Relaxed crystal structures

TlTaSe2 (P63/mmc), relaxed in r2SCAN:
{"group": "P6_3/mmc", "cell": {"a": 3.497, "c": 17.603}, "sites": [["Tl", "2a", 0, 0, 0], ["Ta", "2b", 0, 0, 0.25], ["Se", "4f", "1/3", "2/3", 0.1564]]}

InTaSe2 (P-6m2), relaxed in r2SCAN:
{"group": "P-6m2", "cell": {"a": 3.433, "c": 9.054}, "sites": [["In", "1e", "2/3", "1/3", 0], ["Ta", "1d", "1/3", "2/3", 0.5], ["Se", "2g", 0, 0, 0.3152]]}

TlCuTa2Se4 (R3m), relaxed in r2SCAN:
{"group": "R3m", "cell": {"a": 3.508, "c": 47.612}, "sites": [["Tl", "3a", 0, 0, 0], ["Cu", "3a", 0, 0, 0.1586], ["Ta", "3a", 0, 0, 0.0958], ["Ta", "3a", 0, 0, 0.908], ["Se", "3a", 0, 0, 0.7281], ["Se", "3a", 0, 0, 0.7976], ["Se", "3a", 0, 0, 0.2071], ["Se", "3a", 0, 0, 0.2758]]}

TlTa2Se4 (P-3m1), relaxed in r2SCAN:
{"group": "P-3m1", "cell": {"a": 3.496, "c": 15.294}, "sites": [["Tl", "1a", 0, 0, 0], ["Ta", "2c", 0, 0, 0.2845], ["Se", "2d", "1/3", "2/3", 0.1763], ["Se", "2d", "1/3", "2/3", 0.3911]]}

TaMoSe2S2 (P-6m2), relaxed in r2SCAN:
{"group": "P-6m2", "cell": {"a": 3.331, "c": 13.12}, "sites": [["Ta", "1a", 0, 0, 0], ["Mo", "1b", 0, 0, 0.5], ["S", "2h", "1/3", "2/3", 0.1183], ["Se", "2i", "2/3", "1/3", 0.3744]]}

TaMoSe4 (P-6m2), relaxed in r2SCAN:
{"group": "P-6m2", "cell": {"a": 3.4, "c": 13.561}, "sites": [["Ta", "1a", 0, 0, 0], ["Mo", "1b", 0, 0, 0.5], ["Se", "2h", "1/3", "2/3", 0.1242], ["Se", "2i", "2/3", "1/3", 0.38]]}

Ta2CSe2 (P-3m1), relaxed in r2SCAN:
{"group": "P-3m1", "cell": {"a": 3.332, "c": 9.317}, "sites": [["C", "1a", 0, 0, 0], ["Ta", "2d", "1/3", "2/3", 0.1232], ["Se", "2d", "1/3", "2/3", 0.6867]]}

TlTiTaSe4 (P3m1), relaxed in r2SCAN:
{"group": "P3m1", "cell": {"a": 3.533, "c": 14.987}, "sites": [["Tl", "1a", 0, 0, 0], ["Ta", "1a", 0, 0, 0.2874], ["Ti", "1a", 0, 0, 0.7122], ["Se", "1b", "1/3", "2/3", 0.1773], ["Se", "1b", "1/3", "2/3", 0.3951], ["Se", "1c", "2/3", "1/3", 0.6117], ["Se", "1b", "1/3", "2/3", 0.8167]]}

Tl2TaNbSe4 (P-6m2), relaxed in r2SCAN:
{"group": "P-6m2", "cell": {"a": 3.516, "c": 17.363}, "sites": [["Ta", "1a", 0, 0, 0], ["Nb", "1b", 0, 0, 0.5], ["Tl", "2g", 0, 0, 0.2517], ["Se", "2h", "1/3", "2/3", 0.0944], ["Se", "2i", "2/3", "1/3", 0.4049]]}
